Relaxed structures: InAs/In0.75Al0.25As on In0.75Al0.25As(001)

Each layer is strained to the substrate's lattice, and an alloy is one quasirandom cell.

A superlattice of the two layers (Al5As48In43), relaxed in r2SCAN:
96
Lattice="8.4584 0 0 0 8.4584 0 0 0 36.5319" pbc="T T T"
In 0.005 4.232 0.838
In 0.005 8.453 0.797
In 4.225 8.454 0.841
In 4.224 4.232 0.853
As 2.11 4.23 2.392
As 6.348 4.232 2.383
As 2.103 8.456 2.373
As 6.356 8.455 2.364
In 2.11 2.11 3.926
In 6.349 2.11 3.918
In 2.111 6.347 3.928
In 6.349 6.347 3.923
As 4.232 2.112 5.464
As 8.457 2.113 5.474
As 4.231 6.346 5.466
As 8.457 6.345 5.476
In 0 0 7.019
In 4.231 0 7.013
In 0 4.229 7.018
In 4.23 4.229 7.012
As 2.117 0 8.56
As 6.343 0 8.561
As 2.116 4.229 8.563
As 6.344 4.229 8.564
In 2.114 2.111 10.108
In 6.346 2.112 10.109
In 2.114 6.347 10.108
In 6.346 6.347 10.109
As 0.001 2.104 11.659
As 4.23 2.11 11.652
As 4.23 6.348 11.652
As 0.001 6.355 11.66
In 0 0.001 13.23
In 4.231 0 13.205
In 0 4.229 13.189
In 4.231 4.229 13.188
As 2.115 4.23 14.728
As 6.345 4.229 14.731
As 2.13 0 14.771
As 6.329 0.001 14.774
In 2.135 2.135 16.295
In 6.325 2.135 16.301
In 2.135 6.324 16.297
In 6.325 6.324 16.3
As 0.004 2.116 17.818
As 0.002 6.343 17.814
As 4.227 2.223 17.885
As 4.228 6.237 17.88
Al 4.226 4.233 19.32
In 4.227 8.456 19.304
In 0.003 4.232 19.359
In 0.004 8.456 19.355
As 2.239 4.241 20.782
As 6.22 4.234 20.766
As 2.14 8.445 20.872
As 6.32 8.454 20.857
In 2.184 2.135 22.357
In 6.276 2.136 22.351
In 2.187 6.322 22.403
In 6.279 6.322 22.367
As 8.456 2.127 23.787
As 8.443 6.335 23.833
As 4.233 2.116 24.009
As 4.256 6.343 24.053
In 8.431 0.022 25.344
In 8.43 4.211 25.344
Al 4.248 0.02 25.357
Al 4.249 4.21 25.351
As 2.22 0.002 26.74
As 2.213 4.227 26.714
As 6.227 0.102 26.834
As 6.237 4.128 26.809
In 2.169 2.13 28.271
Al 6.286 2.132 28.266
In 2.176 6.328 28.266
In 6.286 6.33 28.263
As 8.356 2.116 29.618
As 0.001 6.346 29.713
As 4.334 2.215 29.789
As 4.233 6.245 29.886
In 8.437 0.028 31.214
In 8.439 4.205 31.215
In 4.248 0.025 31.263
Al 4.249 4.207 31.26
As 2.206 4.204 32.651
As 6.252 4.223 32.696
As 2.1 0.019 32.75
As 6.357 0.003 32.796
In 2.13 6.315 34.236
In 2.128 2.139 34.275
In 6.331 2.14 34.293
In 6.332 6.315 34.281
As 0.005 2.136 35.809
As 4.224 2.119 35.842
As 0.014 6.32 35.791
As 4.218 6.338 35.823
